Relaxed surfaces of HfTi2AgSe6 (P-31m)

Miller indices refer to the conventional cell with roughly a = 6.3 Å, c = 6.7 Å. A slab's termination, or an adsorbate's site, needn't be the most stable one. Unless it was free, the lattice is the bulk crystal's, which may come from another functional.

A (0001) slab (4 Ag, 4 Hf, 24 Se and 8 Ti atoms), relaxed in r2SCAN:
40
Lattice="6.3296 0 0 0 10.9633 0 0 0 28.2032" pbc="T T F"
Ag 0.014 0 7.844
Se 4.104 0 9.264
Se 1.109 1.946 9.267
Se 4.242 3.621 9.262
Se 0.981 5.482 9.265
Se 4.242 7.343 9.262
Se 1.109 9.018 9.267
Hf 0.022 0 10.838
Ti 3.201 1.877 10.812
Ti 6.286 3.701 10.796
Hf 3.134 5.482 10.798
Ti 6.286 7.262 10.796
Ti 3.201 9.086 10.812
Se 2.208 0 12.323
Se 5.242 1.899 12.348
Se 2.05 3.578 12.34
Se 2.05 7.385 12.34
Se 5.242 9.065 12.348
Se 5.338 5.482 12.366
Ag 0.049 0 14.112
Ag 3.116 5.482 14.092
Se 4.156 0 15.838
Se 1.115 1.904 15.864
Se 4.253 3.583 15.855
Se 0.956 5.482 15.88
Se 4.253 7.38 15.855
Se 1.115 9.06 15.864
Hf 0.031 0 17.405
Ti 3.209 1.78 17.407
Ti 6.293 3.604 17.391
Hf 3.143 5.482 17.365
Ti 6.293 7.359 17.391
Ti 3.209 9.183 17.407
Se 2.184 0 18.938
Se 5.252 1.861 18.942
Se 2.056 3.536 18.937
Se 5.39 5.482 18.94
Se 2.056 7.427 18.937
Se 5.252 9.102 18.942
Ag 3.15 5.482 20.359

A (0001) slab (2 Ag, 2 Hf, 12 Se and 4 Ti atoms), relaxed in r2SCAN with the first 10 atoms held:
20
Lattice="6.3296 0 0 -3.1648 5.4816 0 0 0 26.4423" pbc="T T F"
Se 2.193 0 10.58
Se -1.097 1.899 10.58
Se 2.068 3.582 10.58
Ag 0 0 12.341
Se 4.136 0 14.102
Se 1.097 1.899 14.102
Se -2.068 3.582 14.102
Hf 0 0 15.642
Ti 3.165 1.827 15.642
Ti 0 3.654 15.642
Se 4.159 0 7.519
Se 1.085 1.88 7.519
Se -2.079 3.602 7.519
Hf 0 0 9.03
Ti 3.165 1.827 9.022
Ti 0 3.654 9.022
Se 2.238 0 17.215
Se -1.119 1.938 17.215
Se 2.046 3.543 17.215
Ag 0 0 18.622

A (2-1-12) slab (5 Ag, 5 Hf, 30 Se and 10 Ti atoms), relaxed in r2SCAN:
50
Lattice="9.1458 0 0 0 10.9633 0 0 0 24.8667" pbc="T T F"
Se 4.074 0 7.356
Se 0.825 0 7.591
Se 0.788 3.596 7.593
Se 0.788 7.367 7.593
Se 4.363 3.595 7.913
Se 4.363 7.369 7.913
Ti 2.557 1.896 8.143
Hf 2.57 5.482 8.133
Ti 2.557 9.068 8.143
Ag 6.196 0 8.684
Se 7.748 5.482 9.752
Se 7.63 1.923 9.856
Ag 5.033 5.482 9.92
Se 7.63 9.04 9.856
Hf 0.279 0 10.168
Ti 0.313 3.674 10.231
Ti 0.313 7.29 10.231
Se 2.25 1.902 10.533
Se 2.25 9.061 10.533
Se 2.171 5.482 10.639
Se 5.573 0 12.054
Se 5.454 3.602 12.11
Se 5.454 7.362 12.11
Ag 2.767 0 12.433
Ti 7.34 1.894 12.433
Hf 7.34 5.482 12.433
Ti 7.34 9.069 12.433
Se 9.106 0 12.812
Se 0.08 3.602 12.757
Se 0.08 7.362 12.757
Se 3.363 5.482 14.228
Se 3.285 1.902 14.334
Se 3.285 9.061 14.334
Ti 5.221 3.674 14.636
Ti 5.221 7.29 14.636
Hf 5.255 0 14.699
Ag 0.501 5.482 14.946
Se 7.05 1.923 15.01
Se 7.05 9.04 15.01
Se 6.932 5.482 15.115
Ag 8.484 0 16.183
Ti 2.977 1.896 16.724
Hf 2.964 5.482 16.733
Ti 2.977 9.068 16.724
Se 1.171 3.595 16.953
Se 1.171 7.369 16.953
Se 4.709 0 17.276
Se 4.746 3.596 17.273
Se 4.746 7.367 17.273
Se 1.46 0 17.511

A (2-1-11) slab (8 Ag, 8 Hf, 48 Se and 16 Ti atoms), relaxed in r2SCAN:
80
Lattice="9.1458 0 0 3.9961 17.5517 0 0 0 26.4153" pbc="T T F"
Se 4.067 17.475 8.228
Se 4.676 5.652 8.347
Se 9.001 11.483 8.326
Se 2.448 2.665 8.396
Se 11.286 14.438 8.377
Se 6.791 8.584 8.463
Se 6.708 1.839 9.132
Se 4.156 10.561 9.119
Ti 9.311 2.264 9.22
Se 8.789 4.747 9.237
Hf 2.261 5.157 9.201
Ti 4.514 7.971 9.212
Ti 6.729 10.897 9.202
Se 6.255 13.478 9.177
Hf 8.852 13.931 9.224
Se 8.479 16.544 9.223
Ti 11.009 16.804 9.212
Se 1.935 7.777 9.252
Ag 4.435 15.306 9.704
Ag 4.664 3.378 9.944
Ag 11.154 11.984 9.91
Se 0.496 2.015 11.587
Se 4.776 7.706 11.594
Se 7.082 10.794 11.589
Se 11.332 16.52 11.597
Se 2.589 4.905 11.692
Se 9.153 13.684 11.707
Hf 6.907 1.688 11.815
Ti 2.171 7.515 11.847
Hf 4.364 10.43 11.813
Ti 9.112 4.581 11.854
Ti 6.517 13.349 11.874
Ti 8.72 16.3 11.854
Se 4.316 1.265 12.049
Se 8.798 7.107 11.963
Se 3.984 13.029 12.037
Se 6.196 15.911 11.96
Se 6.577 4.289 12.055
Se 10.906 10.028 12.057
Ag 6.788 8.603 13.16
Ag 4.163 17.436 13.255
Se 9.525 4.199 14.36
Se 2.639 7.223 14.366
Se 6.968 13.011 14.378
Se 9.191 16.012 14.358
Se 7.303 1.381 14.452
Se 4.756 10.129 14.455
Ti 4.434 12.691 14.541
Ti 4.784 0.973 14.568
Ti 6.989 3.907 14.561
Hf 9.194 6.8 14.6
Ti 2.232 9.74 14.561
Hf 6.588 15.61 14.602
Se 4.367 3.583 14.723
Se 10.944 12.356 14.709
Se 2.18 0.782 14.822
Se 6.46 6.473 14.828
Se 8.766 9.52 14.818
Se 3.869 15.246 14.827
Ag 2.292 5.11 16.471
Ag 8.944 14.056 16.505
Ag 6.516 10.733 16.711
Ti 2.442 0.517 17.203
Se 5.021 0.711 17.164
Hf 4.694 3.331 17.215
Se 7.312 3.741 17.178
Ti 6.79 6.224 17.195
Ti 9.088 9.236 17.203
Se 2.473 9.496 17.193
Hf 11.245 12.108 17.191
Se 4.697 12.561 17.238
Ti 4.222 15.143 17.213
Se 9.393 6.649 17.283
Se 6.796 15.478 17.296
Se 4.508 5.823 18.02
Se 8.811 11.602 18.038
Se 4.161 17.455 17.953
Se 2.279 2.836 18.069
Se 11.096 14.556 18.089
Se 6.884 8.565 18.188

A (10-12) slab (4 Ag, 4 Hf, 24 Se and 8 Ti atoms), relaxed in r2SCAN:
40
Lattice="6.3296 0 0 0 12.7974 0 0 0 26.1216" pbc="T T F"
Se 2.394 6.576 7.206
Se 4.288 2.777 7.541
Se 1.127 1.082 8.432
Ti 3.548 4.959 8.372
Hf 6.321 3.286 9.16
Se 5.618 5.861 9.166
Ag 3.292 7.779 9.26
Se 4.279 12.299 9.319
Ti 3.165 1.712 9.806
Se 2.236 4.169 10.291
Se 1.05 10.643 10.251
Ti 0.054 0.12 10.682
Se 5.25 2.473 11.265
Se 4.236 9.058 11.301
Hf 3.198 11.462 11.605
Ag 6.178 5.161 11.712
Se 2.097 1.082 11.987
Se 1.107 7.626 12.189
Ti 0.061 9.927 12.52
Se 5.406 12.256 12.922
Se 4.088 6.062 13.2
Ti 3.104 8.391 13.602
Se 2.058 10.692 13.932
Se 1.068 4.438 14.135
Ag 3.317 0.36 14.41
Hf 6.297 6.856 14.517
Se 5.258 9.26 14.82
Se 4.245 3.047 14.856
Ti 3.11 5.4 15.44
Se 0.929 1.352 15.831
Se 2.114 7.675 15.87
Ti 0 3.809 16.316
Se 5.215 6.019 16.803
Ag 6.202 10.539 16.862
Hf 3.174 2.235 16.961
Se 3.876 12.457 16.956
Ti 5.947 0.561 17.75
Se 2.038 4.439 17.689
Se 5.207 2.743 18.58
Se 0.771 11.742 18.915
